Relaxed surfaces of YSbO3 (R-3)

Miller indices refer to the conventional cell with roughly a = 5.6 Å, c = 19.2 Å. A slab's termination, or an adsorbate's site, needn't be the most stable one. Unless it was free, the lattice is the bulk crystal's, which may come from another functional.

A (0001) slab (12 O, 4 Sb and 4 Y atoms), relaxed in r2SCAN+rVV10:
20
Lattice="5.5752 0 0 -2.7876 4.8283 0 0 0 25.855" pbc="T T F"
Sb 0 0 7.487
O -0.865 1.509 8.423
O 1.913 3.325 8.423
O -1.048 4.823 8.423
Y 2.788 1.609 9.598
Y 0 3.219 9.618
O 3.834 0.007 10.792
O 0.877 1.504 10.792
O 3.652 3.317 10.792
Sb 0 0 11.729
Sb 0 3.219 14.126
O -0.877 1.715 15.063
O 1.741 3.211 15.063
O -0.864 4.731 15.063
Y 0 0 16.237
Y 2.788 1.609 16.257
O 0.865 1.71 17.432
O -1.739 3.224 17.432
O 0.874 4.722 17.432
Sb 0 3.219 18.368

A (0001) slab (18 O, 6 Sb and 6 Y atoms), relaxed in r2SCAN+rVV10 with the first 10 atoms held:
30
Lattice="5.5752 0 0 -2.7876 4.8283 0 0 0 32.2233" pbc="T T F"
Sb 0 3.219 14.018
O -0.881 1.718 14.94
O 1.741 3.206 14.94
O -0.86 4.732 14.94
Y 0 0 16.097
Y 2.788 1.609 16.126
O 0.86 1.705 17.283
O -1.741 3.231 17.283
O 0.881 4.72 17.283
Sb 0 3.219 18.205
Sb 0 0 7.487
O -0.865 1.509 8.423
O 1.913 3.325 8.423
O -1.048 4.823 8.423
Y 2.788 1.609 9.598
Y 0 3.219 9.618
O 3.834 0.007 10.792
O 0.877 1.504 10.792
O 3.652 3.317 10.792
Sb 0 0 11.729
Sb 2.788 1.609 20.494
O 1.91 0.105 21.431
O 4.529 1.602 21.431
O 1.923 3.121 21.431
Y 0 0 22.626
Y 0 3.219 22.605
O 3.652 0.101 23.8
O 1.048 1.615 23.8
O 3.662 3.113 23.8
Sb 2.788 1.609 24.736
